Relaxed structures from a DFT study of the etch step (*CH2)(*O)2SiF + HF(g) → (*O)2SiF2 + *CH3 (HF breaking the Si-C back bond; CH2 in place of one of the site's O neighbours) on α-cristobalite SiO2(101) with 4.9 single silanols per nm²

They can include metastable forms and reference structures, such as a clean host or a free molecule. Learned potentials proposed many of the starting structures, and made any amorphous part.

A slab (CF2H18O62Si32), relaxed in r2SCAN+rVV10 with the first 40 atoms held:
115
Lattice="12.8567 0 0 -2.0524 12.6918 0 0 0 22.5" pbc="T T F"
H 7.08 2.814 6
H 3.353 5.987 6
H -0.375 9.16 6
H 8.755 12.333 6
H 1.73 0.184 6.474
H 10.859 3.357 6.474
H 7.132 6.53 6.474
H 3.405 9.703 6.474
O 5.86 1.102 7.332
O 2.133 4.275 7.332
O 11.262 7.448 7.332
O 7.535 10.621 7.332
Si 6.589 2.542 7.355
Si 2.862 5.715 7.355
Si -0.866 8.888 7.355
Si 8.264 12.061 7.355
Si 2.254 0.295 7.843
O 9.267 0.518 7.774
Si 11.383 3.467 7.843
O 5.539 3.691 7.774
Si 7.656 6.64 7.843
O 1.812 6.864 7.774
Si 3.929 9.813 7.843
O 10.941 10.037 7.774
O 0 2.816 7.898
O 9.129 5.989 7.898
O 5.402 9.162 7.898
O 1.675 12.335 7.898
Si 5.232 0.017 8.345
O 2.383 1.84 8.29
Si 1.505 3.19 8.345
O 11.512 5.013 8.29
Si 10.634 6.363 8.345
O 7.785 8.186 8.29
Si 6.907 9.536 8.345
O 4.058 11.358 8.29
O 7.806 2.577 8.414
O 4.078 5.75 8.414
O 0.351 8.923 8.414
O 9.481 12.096 8.414
Si 5.382 4.892 8.848
Si 1.65 8.064 8.849
Si 10.778 11.237 8.847
Si 9.099 1.714 8.859
O 10.407 2.666 8.864
O 6.678 5.854 8.861
O 2.951 9.023 8.865
O -0.774 12.191 8.867
O 5.206 0.655 9.828
O 1.56 3.832 9.825
O 10.687 7.038 9.808
O 6.92 10.18 9.826
O 5.234 4.292 10.336
O 1.463 7.48 10.344
O 10.575 10.643 10.336
O 8.864 1.142 10.358
O 9.244 5.382 11.203
Si 4.569 0.439 11.291
O 0.182 2.182 11.295
Si 0.949 3.604 11.297
Si 10.033 6.791 11.254
O 5.513 8.514 11.274
Si 6.28 9.933 11.283
O 1.737 11.705 11.311
O -0.089 4.801 11.623
O 9.017 7.993 11.605
O 5.253 11.128 11.64
O 3.566 1.636 11.681
O 10.958 0.701 11.892
Si 9.479 1.365 11.85
Si 5.764 4.52 11.851
Si 1.99 7.668 11.864
Si 11.083 10.839 11.857
O 9.67 2.956 12.132
O 7.238 3.894 12.081
O 3.456 7.037 12.061
O -0.313 10.173 12.061
O 5.882 6.091 12.192
O 2.115 9.246 12.225
O -1.586 12.399 12.225
Si 12.465 1.076 12.322
Si 8.784 4.294 12.314
Si 1.217 10.571 12.335
O 5.767 0.445 12.374
O 2.111 3.653 12.418
O 11.2 6.793 12.375
Si 4.994 7.427 12.367
O 7.458 9.974 12.392
Si 3.437 2.802 12.82
O 4.727 3.77 12.822
Si -0.338 5.935 12.751
O 0.94 6.924 12.843
Si 8.77 9.102 12.758
O 10.04 10.105 12.848
Si 4.979 12.228 12.794
C 8.469 0.585 13.199
H 8.097 1.384 13.849
O 12.57 1.668 13.833
O 9.005 4.928 13.8
H 7.117 12.686 13.799
O 5.109 8.024 13.865
O 1.326 11.158 13.879
H 9.913 4.905 14.132
F 4.476 11.43 14.089
O -0.714 5.247 14.178
H 5.99 8.172 14.227
O 8.431 8.388 14.177
O 3.351 2.218 14.313
H 8.795 7.513 14.342
H 2.213 11.188 14.264
H 0.201 1.109 14.45
H -0.201 4.483 14.458
H 2.714 1.532 14.557
H 0.328 12.087 14.57
F 1.802 0.052 14.995

A slab (CF2H18O62Si32), relaxed in r2SCAN+rVV10 with the first 40 atoms held:
115
Lattice="12.8567 0 0 -2.0524 12.6918 0 0 0 22.5" pbc="T T F"
H 7.08 2.814 6
H 3.353 5.987 6
H -0.375 9.16 6
H 8.755 12.333 6
H 1.73 0.184 6.474
H 10.859 3.357 6.474
H 7.132 6.53 6.474
H 3.405 9.703 6.474
O 5.86 1.102 7.332
O 2.133 4.275 7.332
O 11.262 7.448 7.332
O 7.535 10.621 7.332
Si 6.589 2.542 7.355
Si 2.862 5.715 7.355
Si -0.866 8.888 7.355
Si 8.264 12.061 7.355
Si 2.254 0.295 7.843
O 9.267 0.518 7.774
Si 11.383 3.467 7.843
O 5.539 3.691 7.774
Si 7.656 6.64 7.843
O 1.812 6.864 7.774
Si 3.929 9.813 7.843
O 10.941 10.037 7.774
O 0 2.816 7.898
O 9.129 5.989 7.898
O 5.402 9.162 7.898
O 1.675 12.335 7.898
Si 5.232 0.017 8.345
O 2.383 1.84 8.29
Si 1.505 3.19 8.345
O 11.512 5.013 8.29
Si 10.634 6.363 8.345
O 7.785 8.186 8.29
Si 6.907 9.536 8.345
O 4.058 11.358 8.29
O 7.806 2.577 8.414
O 4.078 5.75 8.414
O 0.351 8.923 8.414
O 9.481 12.096 8.414
Si 1.648 8.06 8.843
Si 9.104 1.716 8.862
O 10.407 2.672 8.863
Si 5.378 4.891 8.855
O 6.678 5.85 8.861
O 2.948 9.022 8.867
Si 10.782 11.239 8.853
O -0.773 12.194 8.863
O 5.195 0.639 9.839
O 1.544 3.906 9.782
O 10.672 7.038 9.808
O 6.912 10.172 9.829
O 1.439 7.428 10.313
O 8.918 1.149 10.371
O 5.214 4.306 10.354
O 10.616 10.673 10.36
O 0.231 2.197 11.213
Si 0.911 3.663 11.235
O 9.155 5.457 11.221
Si 4.551 0.458 11.305
Si 9.994 6.837 11.251
O 5.484 8.535 11.301
Si 6.257 9.954 11.285
O 1.684 11.745 11.363
O -0.172 4.812 11.576
O 9.019 8.078 11.581
O 5.241 11.169 11.608
O 3.565 1.68 11.669
Si 1.954 7.638 11.829
Si 9.488 1.429 11.876
Si 5.718 4.529 11.881
Si 11.089 10.901 11.893
O 10.985 0.823 12.024
O 3.422 7.02 12.047
O 9.635 3.03 12.114
O 7.193 3.912 12.121
O 2.088 9.224 12.124
O 5.836 6.101 12.227
O -0.322 10.227 12.174
O -1.577 12.465 12.242
Si 12.524 1.171 12.336
O 2.099 3.782 12.318
Si 8.733 4.349 12.329
O 5.744 0.457 12.396
O 11.155 6.816 12.379
Si 4.946 7.44 12.378
O 7.426 10.012 12.402
Si 1.235 10.563 12.366
Si -0.392 5.933 12.728
Si 3.346 2.857 12.775
O 0.897 6.911 12.817
Si 8.757 9.163 12.756
Si 4.98 12.253 12.784
O 4.684 3.762 12.86
O 10.007 10.187 12.858
C 8.452 0.635 13.194
H 9.146 0.057 13.813
H 8.055 1.429 13.837
O -0.141 1.854 13.801
O 8.966 4.969 13.817
O 5.012 8.042 13.878
O 1.584 10.994 13.923
H 0.775 1.895 14.126
H 9.879 4.951 14.138
O -0.755 5.215 14.143
F 4.546 11.415 14.075
O 2.841 2.277 14.192
O 8.431 8.425 14.164
H 2.43 10.627 14.218
H -0.348 4.362 14.33
H 8.811 7.557 14.33
H 5.878 8.234 14.255
H 3.301 1.589 14.709
H 1.521 12.185 14.9
F 3.686 0.212 15.533

A slab (CF2H18O62Si32), relaxed in r2SCAN+rVV10 with the first 40 atoms held:
115
Lattice="12.8567 0 0 -2.0524 12.6918 0 0 0 22.5" pbc="T T F"
H 7.08 2.814 6
H 3.353 5.987 6
H -0.375 9.16 6
H 8.755 12.333 6
H 1.73 0.184 6.474
H 10.859 3.357 6.474
H 7.132 6.53 6.474
H 3.405 9.703 6.474
O 5.86 1.102 7.332
O 2.133 4.275 7.332
O 11.262 7.448 7.332
O 7.535 10.621 7.332
Si 6.589 2.542 7.355
Si 2.862 5.715 7.355
Si -0.866 8.888 7.355
Si 8.264 12.061 7.355
Si 2.254 0.295 7.843
O 9.267 0.518 7.774
Si 11.383 3.467 7.843
O 5.539 3.691 7.774
Si 7.656 6.64 7.843
O 1.812 6.864 7.774
Si 3.929 9.813 7.843
O 10.941 10.037 7.774
O 0 2.816 7.898
O 9.129 5.989 7.898
O 5.402 9.162 7.898
O 1.675 12.335 7.898
Si 5.232 0.017 8.345
O 2.383 1.84 8.29
Si 1.505 3.19 8.345
O 11.512 5.013 8.29
Si 10.634 6.363 8.345
O 7.785 8.186 8.29
Si 6.907 9.536 8.345
O 4.058 11.358 8.29
O 7.806 2.577 8.414
O 4.078 5.75 8.414
O 0.351 8.923 8.414
O 9.481 12.096 8.414
Si 1.648 8.062 8.845
Si 10.778 11.239 8.85
Si 9.105 1.716 8.863
O 10.408 2.672 8.862
Si 5.379 4.891 8.854
O 6.678 5.85 8.861
O 2.949 9.023 8.867
O -0.771 12.189 8.865
O 5.198 0.623 9.845
O 1.553 3.896 9.788
O 10.682 7.041 9.806
O 6.919 10.168 9.829
O 1.441 7.454 10.327
O 10.572 10.671 10.348
O 8.925 1.154 10.374
O 5.216 4.301 10.351
O 0.26 2.165 11.212
Si 0.926 3.637 11.242
O 9.171 5.441 11.2
Si 10.005 6.824 11.246
Si 4.58 0.456 11.323
O 5.486 8.547 11.314
Si 6.271 9.959 11.289
O 1.707 11.748 11.422
O -0.167 4.778 11.583
O 9.021 8.053 11.584
O 5.27 11.184 11.611
O 3.596 1.684 11.67
Si 1.956 7.635 11.848
Si 9.505 1.428 11.877
Si 5.73 4.534 11.873
Si 11.085 10.87 11.87
O 11.001 0.815 12.014
O 3.429 7.022 12.046
O 9.655 3.029 12.12
O 7.203 3.912 12.11
O -0.324 10.172 12.06
O 5.849 6.106 12.208
O 2.073 9.21 12.213
O -1.566 12.428 12.241
Si 12.543 1.14 12.331
O 2.102 3.756 12.337
Si 8.744 4.345 12.318
O 5.777 0.461 12.404
O 11.167 6.794 12.373
Si 4.954 7.441 12.38
O 7.446 10.004 12.402
Si 1.207 10.553 12.373
Si -0.386 5.906 12.727
Si 3.371 2.855 12.782
O 0.907 6.879 12.822
Si 8.767 9.14 12.759
Si 5.01 12.254 12.802
O 4.696 3.778 12.861
O 10.028 10.151 12.86
C 8.478 0.645 13.202
H 9.172 0.074 13.828
H 8.074 1.442 13.838
O -0.118 1.818 13.8
O 8.97 4.988 13.8
O 5.019 8.014 13.89
O 1.413 11.042 13.941
H 0.793 1.84 14.133
H 9.88 4.962 14.128
O -0.754 5.195 14.146
F 4.611 11.412 14.091
O 2.908 2.25 14.207
O 8.446 8.397 14.167
H -0.351 4.341 14.334
H 8.753 7.493 14.284
H 5.878 8.244 14.258
H 1.631 10.32 14.541
H 3.488 1.62 14.677
H 2.023 12.281 14.69
F 4.382 0.325 15.226

A slab (CF2H18O62Si32), relaxed in r2SCAN+rVV10 with the first 40 atoms held:
115
Lattice="12.8567 0 0 -2.0524 12.6918 0 0 0 22.5" pbc="T T F"
H 7.08 2.814 6
H 3.353 5.987 6
H -0.375 9.16 6
H 8.755 12.333 6
H 1.73 0.184 6.474
H 10.859 3.357 6.474
H 7.132 6.53 6.474
H 3.405 9.703 6.474
O 5.86 1.102 7.332
O 2.133 4.275 7.332
O 11.262 7.448 7.332
O 7.535 10.621 7.332
Si 6.589 2.542 7.355
Si 2.862 5.715 7.355
Si -0.866 8.888 7.355
Si 8.264 12.061 7.355
Si 2.254 0.295 7.843
O 9.267 0.518 7.774
Si 11.383 3.467 7.843
O 5.539 3.691 7.774
Si 7.656 6.64 7.843
O 1.812 6.864 7.774
Si 3.929 9.813 7.843
O 10.941 10.037 7.774
O 0 2.816 7.898
O 9.129 5.989 7.898
O 5.402 9.162 7.898
O 1.675 12.335 7.898
Si 5.232 0.017 8.345
O 2.383 1.84 8.29
Si 1.505 3.19 8.345
O 11.512 5.013 8.29
Si 10.634 6.363 8.345
O 7.785 8.186 8.29
Si 6.907 9.536 8.345
O 4.058 11.358 8.29
O 7.806 2.577 8.414
O 4.078 5.75 8.414
O 0.351 8.923 8.414
O 9.481 12.096 8.414
Si 1.653 8.067 8.846
Si 9.1 1.713 8.857
O 10.407 2.667 8.864
Si 5.376 4.89 8.853
O 6.678 5.847 8.863
O 2.953 9.024 8.864
Si 10.78 11.239 8.85
O -0.776 12.195 8.863
O 5.251 0.667 9.818
O 1.534 3.867 9.81
O 10.676 7 9.827
O 6.911 10.173 9.831
O 8.887 1.111 10.347
O 5.182 4.295 10.343
O 1.475 7.491 10.342
O 10.589 10.671 10.352
Si 4.56 0.42 11.247
O 1.709 11.705 11.209
O 0.179 2.22 11.285
Si 0.915 3.662 11.279
O 9.13 5.461 11.282
Si 10.014 6.811 11.283
O 5.566 8.487 11.316
Si 6.289 9.932 11.298
O 3.551 1.634 11.584
O -0.114 4.849 11.635
O 9.065 8.077 11.597
O 5.241 11.114 11.649
Si 9.455 1.39 11.847
Si 5.717 4.474 11.863
Si 2.001 7.723 11.855
Si -1.749 10.886 11.87
O 10.943 0.745 11.98
O 9.642 2.989 12.049
O 7.19 3.841 12.04
O 3.456 7.072 12.076
O -0.297 10.219 12.084
O 5.83 6.035 12.248
O 2.131 9.295 12.207
O -1.572 12.459 12.216
Si 12.465 1.117 12.312
Si 8.723 4.289 12.324
Si 1.24 10.633 12.335
O 5.712 0.412 12.381
O 2.105 3.703 12.375
O 11.173 6.776 12.412
Si 5.001 7.413 12.4
O 7.471 10.018 12.4
Si 3.37 2.761 12.735
O 4.695 3.678 12.841
Si -0.323 5.986 12.778
O 0.939 6.997 12.833
Si 8.795 9.164 12.764
Si 4.959 12.228 12.79
O 10.053 10.18 12.869
C 8.42 0.63 13.182
H 9.115 0.075 13.821
H 8.021 1.44 13.804
O 12.549 1.722 13.843
O 8.949 4.83 13.833
O 1.427 11.307 13.808
O 5.123 8.004 13.9
O 2.956 2.043 14.14
F 4.507 11.441 14.109
H 0.581 1.885 14.191
O -0.521 5.313 14.239
O 8.454 8.435 14.175
H 2.269 11.131 14.243
H 3.306 1.161 14.305
H 6.007 8.154 14.254
H 9.539 4.285 14.378
H 8.934 7.633 14.405
H 11.292 2.451 14.583
H 0.22 5.348 14.845
F 10.484 2.763 14.984

A slab (CF2H18O62Si32), relaxed in r2SCAN+rVV10 with the first 40 atoms held:
115
Lattice="12.8567 0 0 -2.0524 12.6918 0 0 0 22.5" pbc="T T F"
H 7.08 2.814 6
H 3.353 5.987 6
H -0.375 9.16 6
H 8.755 12.333 6
H 1.73 0.184 6.474
H 10.859 3.357 6.474
H 7.132 6.53 6.474
H 3.405 9.703 6.474
O 5.86 1.102 7.332
O 2.133 4.275 7.332
O 11.262 7.448 7.332
O 7.535 10.621 7.332
Si 6.589 2.542 7.355
Si 2.862 5.715 7.355
Si -0.866 8.888 7.355
Si 8.264 12.061 7.355
Si 2.254 0.295 7.843
O 9.267 0.518 7.774
Si 11.383 3.467 7.843
O 5.539 3.691 7.774
Si 7.656 6.64 7.843
O 1.812 6.864 7.774
Si 3.929 9.813 7.843
O 10.941 10.037 7.774
O 0 2.816 7.898
O 9.129 5.989 7.898
O 5.402 9.162 7.898
O 1.675 12.335 7.898
Si 5.232 0.017 8.345
O 2.383 1.84 8.29
Si 1.505 3.19 8.345
O 11.512 5.013 8.29
Si 10.634 6.363 8.345
O 7.785 8.186 8.29
Si 6.907 9.536 8.345
O 4.058 11.358 8.29
O 7.806 2.577 8.414
O 4.078 5.75 8.414
O 0.351 8.923 8.414
O 9.481 12.096 8.414
O 10.411 2.66 8.845
Si 10.769 11.241 8.849
Si 9.103 1.713 8.865
Si 5.375 4.89 8.855
O 6.677 5.844 8.859
Si 1.648 8.059 8.855
O 2.951 9.019 8.869
O -0.769 12.179 8.865
O 1.626 3.925 9.772
O 10.722 7.06 9.795
O 6.873 10.155 9.841
O 5.252 0.549 9.881
O 1.455 7.453 10.344
O 10.449 10.735 10.347
O 8.94 1.175 10.389
O 5.195 4.291 10.35
O 0.415 2.136 11.148
Si 1.044 3.617 11.231
O 8.972 5.713 11.178
Si 10.027 6.928 11.232
O 5.655 8.269 11.221
O 1.633 11.563 11.228
Si 4.547 0.24 11.298
Si 6.254 9.77 11.275
O -0.083 4.706 11.599
O 9.205 8.26 11.576
O 3.592 1.483 11.66
O 9.835 3.318 11.662
O 5.058 10.788 11.686
Si 9.623 1.7 11.787
O 11.067 0.974 11.939
Si 5.755 4.403 11.869
Si 1.917 7.631 11.887
O -0.486 10.1 11.932
Si 10.989 10.924 11.856
O 7.275 3.874 11.987
O 3.423 7.1 12.097
Si 8.78 4.441 12.155
O -1.543 12.459 12.233
Si 12.613 1.193 12.285
O 2.242 3.682 12.32
O 1.883 9.182 12.305
Si 1.011 10.53 12.324
O 5.748 5.928 12.374
O 11.171 6.702 12.354
Si 4.988 7.345 12.39
O 7.381 9.954 12.412
O 5.651 0.069 12.505
Si 3.435 2.673 12.746
Si -0.378 5.825 12.726
O 4.821 3.492 12.833
O 0.91 6.792 12.841
Si 8.77 9.23 12.788
O 9.927 10.348 12.932
Si 4.436 11.47 12.989
H 7.641 1.468 13.288
C 8.725 1.435 13.358
O -0.057 1.918 13.738
O 9.042 4.871 13.703
H 9.04 0.515 13.836
O 5.169 8.072 13.826
F 3.496 10.499 13.802
O 0.97 11.274 13.779
H 9.026 2.253 14.018
H 9.968 4.888 13.989
H 0.84 1.885 14.104
O -0.778 5.086 14.124
F 5.503 11.784 14.088
O 2.96 2.02 14.165
H -0.445 4.188 14.244
H 6.062 8.128 14.187
O 8.456 8.416 14.157
H 3.225 1.107 14.32
H 8.987 7.649 14.385
H 1.589 10.924 14.424

A slab (CF2H18O62Si32), relaxed in r2SCAN+rVV10 with the first 40 atoms held:
115
Lattice="12.8567 0 0 -2.0524 12.6918 0 0 0 22.5" pbc="T T F"
H 7.08 2.814 6
H 3.353 5.987 6
H -0.375 9.16 6
H 8.755 12.333 6
H 1.73 0.184 6.474
H 10.859 3.357 6.474
H 7.132 6.53 6.474
H 3.405 9.703 6.474
O 5.86 1.102 7.332
O 2.133 4.275 7.332
O 11.262 7.448 7.332
O 7.535 10.621 7.332
Si 6.589 2.542 7.355
Si 2.862 5.715 7.355
Si -0.866 8.888 7.355
Si 8.264 12.061 7.355
Si 2.254 0.295 7.843
O 9.267 0.518 7.774
Si 11.383 3.467 7.843
O 5.539 3.691 7.774
Si 7.656 6.64 7.843
O 1.812 6.864 7.774
Si 3.929 9.813 7.843
O 10.941 10.037 7.774
O 0 2.816 7.898
O 9.129 5.989 7.898
O 5.402 9.162 7.898
O 1.675 12.335 7.898
Si 5.232 0.017 8.345
O 2.383 1.84 8.29
Si 1.505 3.19 8.345
O 11.512 5.013 8.29
Si 10.634 6.363 8.345
O 7.785 8.186 8.29
Si 6.907 9.536 8.345
O 4.058 11.358 8.29
O 7.806 2.577 8.414
O 4.078 5.75 8.414
O 0.351 8.923 8.414
O 9.481 12.096 8.414
O 10.411 2.662 8.846
Si 10.771 11.241 8.847
Si 9.104 1.714 8.859
Si 5.374 4.89 8.85
O 6.674 5.849 8.861
Si 1.645 8.056 8.85
O 2.948 9.019 8.87
O -0.769 12.18 8.864
O 1.634 3.937 9.766
O 10.709 7.047 9.802
O 5.243 0.545 9.886
O 6.899 10.135 9.856
O 5.188 4.281 10.337
O 1.429 7.42 10.32
O 10.47 10.727 10.345
O 8.946 1.159 10.373
O 0.458 2.128 11.124
Si 1.047 3.624 11.221
O 8.984 5.69 11.212
O 1.603 11.599 11.241
Si 4.52 0.276 11.302
Si 10.034 6.91 11.253
O 5.458 8.501 11.344
Si 6.305 9.88 11.33
O -0.102 4.687 11.587
O 9.227 8.248 11.606
O 3.612 1.556 11.655
O 9.816 3.285 11.688
Si 9.65 1.662 11.763
Si 5.759 4.46 11.843
O 5.356 11.134 11.755
O 11.11 0.96 11.876
Si 1.894 7.594 11.859
Si 11.017 10.919 11.85
O 7.254 3.876 11.984
O -0.471 10.074 11.953
O 3.392 7.038 12.065
Si 8.768 4.415 12.181
O 5.799 6.024 12.236
O 1.882 9.154 12.248
O -1.497 12.455 12.21
Si 12.648 1.182 12.251
O 2.225 3.716 12.327
Si 1.033 10.514 12.307
O 11.178 6.672 12.365
Si 4.936 7.373 12.395
O 5.581 0.089 12.539
O 7.428 9.879 12.478
Si 3.446 2.743 12.747
Si -0.381 5.792 12.735
O 4.802 3.61 12.841
O 0.9 6.775 12.837
Si 8.846 9.208 12.85
O 9.964 10.368 12.938
Si 4.476 11.574 13.011
C 8.782 1.281 13.317
H 7.708 1.454 13.295
F 3.706 10.29 13.534
H 9.002 0.271 13.644
O -0.048 1.906 13.709
O 8.971 4.794 13.744
O 1.115 11.262 13.757
O 5.191 7.85 13.927
H 9.868 4.983 14.049
H 0.845 1.88 14.085
H 9.195 1.953 14.075
O -0.737 5.047 14.136
O 2.993 2.09 14.173
H -0.467 4.123 14.209
H 4.701 8.618 14.231
O 8.79 8.457 14.274
F 5.216 11.95 14.342
H 3.386 1.242 14.402
H 8.022 7.913 14.471
H 0.96 10.724 14.536

A slab (CF2H18O62Si32), relaxed in r2SCAN+rVV10 with the first 40 atoms held:
115
Lattice="12.8567 0 0 -2.0524 12.6918 0 0 0 22.5" pbc="T T F"
H 7.08 2.814 6
H 3.353 5.987 6
H -0.375 9.16 6
H 8.755 12.333 6
H 1.73 0.184 6.474
H 10.859 3.357 6.474
H 7.132 6.53 6.474
H 3.405 9.703 6.474
O 5.86 1.102 7.332
O 2.133 4.275 7.332
O 11.262 7.448 7.332
O 7.535 10.621 7.332
Si 6.589 2.542 7.355
Si 2.862 5.715 7.355
Si -0.866 8.888 7.355
Si 8.264 12.061 7.355
Si 2.254 0.295 7.843
O 9.267 0.518 7.774
Si 11.383 3.467 7.843
O 5.539 3.691 7.774
Si 7.656 6.64 7.843
O 1.812 6.864 7.774
Si 3.929 9.813 7.843
O 10.941 10.037 7.774
O 0 2.816 7.898
O 9.129 5.989 7.898
O 5.402 9.162 7.898
O 1.675 12.335 7.898
Si 5.232 0.017 8.345
O 2.383 1.84 8.29
Si 1.505 3.19 8.345
O 11.512 5.013 8.29
Si 10.634 6.363 8.345
O 7.785 8.186 8.29
Si 6.907 9.536 8.345
O 4.058 11.358 8.29
O 7.806 2.577 8.414
O 4.078 5.75 8.414
O 0.351 8.923 8.414
O 9.481 12.096 8.414
O 10.411 2.663 8.846
Si 5.375 4.89 8.85
Si 1.645 8.056 8.85
Si 10.771 11.241 8.847
Si 9.104 1.714 8.859
O 6.674 5.849 8.861
O 2.948 9.019 8.87
O -0.769 12.18 8.864
O 1.634 3.937 9.766
O 10.709 7.047 9.802
O 5.242 0.545 9.885
O 6.898 10.136 9.857
O 5.191 4.279 10.336
O 1.431 7.416 10.319
O 10.471 10.725 10.345
O 8.945 1.158 10.371
O 0.465 2.125 11.125
Si 1.049 3.623 11.222
O 8.993 5.678 11.21
O 1.598 11.602 11.238
Si 4.518 0.278 11.301
Si 10.036 6.904 11.253
O 5.451 8.513 11.348
Si 6.307 9.886 11.333
O -0.102 4.684 11.589
O 9.224 8.239 11.608
O 3.616 1.561 11.656
O 9.815 3.274 11.703
Si 9.654 1.651 11.761
Si 5.761 4.464 11.841
Si 11.018 10.914 11.85
O 5.37 11.148 11.764
O 11.116 0.952 11.862
Si 1.896 7.593 11.857
O 7.254 3.876 11.987
O -0.47 10.07 11.953
O 3.394 7.038 12.066
Si 12.651 1.177 12.248
Si 8.77 4.41 12.186
O 5.804 6.03 12.225
O 1.885 9.155 12.238
O -1.494 12.449 12.211
O 2.225 3.717 12.329
Si 1.034 10.514 12.303
O 11.181 6.671 12.365
Si 4.937 7.377 12.395
O 5.577 0.086 12.539
O 7.431 9.876 12.479
Si 3.448 2.748 12.749
Si -0.378 5.792 12.736
O 4.801 3.621 12.841
O 0.902 6.775 12.835
Si 8.847 9.201 12.851
O 9.967 10.36 12.937
Si 4.475 11.576 13.014
C 8.795 1.246 13.313
H 7.724 1.44 13.305
F 3.716 10.279 13.52
H 9 0.222 13.608
O -0.054 1.9 13.707
O 8.971 4.796 13.747
O 1.119 11.26 13.754
O 5.196 7.844 13.928
H 0.837 1.874 14.089
H 9.229 1.887 14.086
O -0.733 5.047 14.137
H 9.869 4.979 14.054
O 2.998 2.097 14.176
H -0.465 4.123 14.21
H 4.71 8.614 14.235
O 8.79 8.453 14.276
H 3.403 1.257 14.414
F 5.191 11.958 14.358
H 8.023 7.907 14.471
H 0.923 10.729 14.529

A slab (CF2H18O62Si32), relaxed in r2SCAN+rVV10 with the first 40 atoms held:
115
Lattice="12.8567 0 0 -2.0524 12.6918 0 0 0 22.5" pbc="T T F"
H 7.08 2.814 6
H 3.353 5.987 6
H -0.375 9.16 6
H 8.755 12.333 6
H 1.73 0.184 6.474
H 10.859 3.357 6.474
H 7.132 6.53 6.474
H 3.405 9.703 6.474
O 5.86 1.102 7.332
O 2.133 4.275 7.332
O 11.262 7.448 7.332
O 7.535 10.621 7.332
Si 6.589 2.542 7.355
Si 2.862 5.715 7.355
Si -0.866 8.888 7.355
Si 8.264 12.061 7.355
Si 2.254 0.294 7.843
O 9.266 0.518 7.774
Si 11.383 3.467 7.843
O 5.539 3.691 7.774
Si 7.656 6.64 7.843
O 1.812 6.864 7.774
Si 3.929 9.813 7.843
O 10.942 10.037 7.774
O 0 2.816 7.898
O 9.129 5.989 7.898
O 5.402 9.162 7.898
O 1.675 12.335 7.898
Si 5.232 0.017 8.345
O 2.383 1.84 8.29
Si 1.505 3.19 8.345
O 11.512 5.013 8.29
Si 10.634 6.363 8.345
O 7.785 8.186 8.29
Si 6.907 9.536 8.345
O 4.058 11.358 8.29
O 7.806 2.577 8.414
O 4.078 5.75 8.414
O 0.351 8.923 8.414
O 9.48 12.096 8.414
O 10.411 2.66 8.846
Si 10.769 11.241 8.849
Si 9.103 1.712 8.861
Si 5.375 4.89 8.853
O 6.676 5.847 8.86
Si 1.648 8.057 8.854
O 2.95 9.021 8.87
O -0.77 12.179 8.865
O 1.63 3.936 9.767
O 10.72 7.055 9.798
O 6.882 10.159 9.843
O 5.243 0.551 9.883
O 5.201 4.281 10.343
O 1.463 7.424 10.332
O 10.447 10.735 10.346
O 8.938 1.163 10.379
O 0.458 2.132 11.14
Si 1.048 3.628 11.224
O 8.986 5.69 11.189
Si 10.029 6.915 11.237
Si 4.534 0.277 11.307
O 5.571 8.384 11.27
Si 6.272 9.84 11.298
O 1.627 11.595 11.258
O -0.099 4.699 11.586
O 9.202 8.244 11.583
O 3.599 1.54 11.658
O 9.83 3.292 11.671
O 5.182 10.965 11.725
Si 9.65 1.671 11.764
Si 11.007 10.915 11.848
O 11.105 0.96 11.869
Si 5.765 4.435 11.856
Si 1.919 7.612 11.876
O -0.471 10.09 11.907
O 7.271 3.873 12.002
O 3.419 7.076 12.115
Si 8.785 4.421 12.168
O -1.517 12.449 12.227
Si 12.639 1.182 12.26
O 2.234 3.722 12.323
O 5.791 5.982 12.293
O 1.889 9.17 12.256
Si 1.021 10.518 12.321
O 11.171 6.698 12.362
Si 4.978 7.369 12.401
O 7.411 9.955 12.43
O 5.624 0.124 12.529
Si 3.438 2.728 12.747
Si -0.38 5.814 12.722
O 4.812 3.567 12.84
O 0.906 6.783 12.833
Si 8.794 9.221 12.799
O 9.957 10.333 12.932
Si 4.436 11.545 13.011
C 8.81 1.33 13.344
H 7.734 1.49 13.348
H 9.047 0.335 13.701
O -0.066 1.91 13.717
O 9.05 4.836 13.718
F 3.512 10.457 13.68
O 0.97 11.201 13.802
O 5.164 8.014 13.874
H 9.977 4.867 13.999
H 0.825 1.876 14.1
H 9.242 2.032 14.065
O -0.77 5.066 14.118
O 2.962 2.09 14.172
H -0.446 4.161 14.222
H 6.059 8.064 14.227
O 8.483 8.418 14.175
F 5.354 11.875 14.236
H 3.325 1.231 14.41
H 9.042 7.68 14.43
H 1.597 10.841 14.433
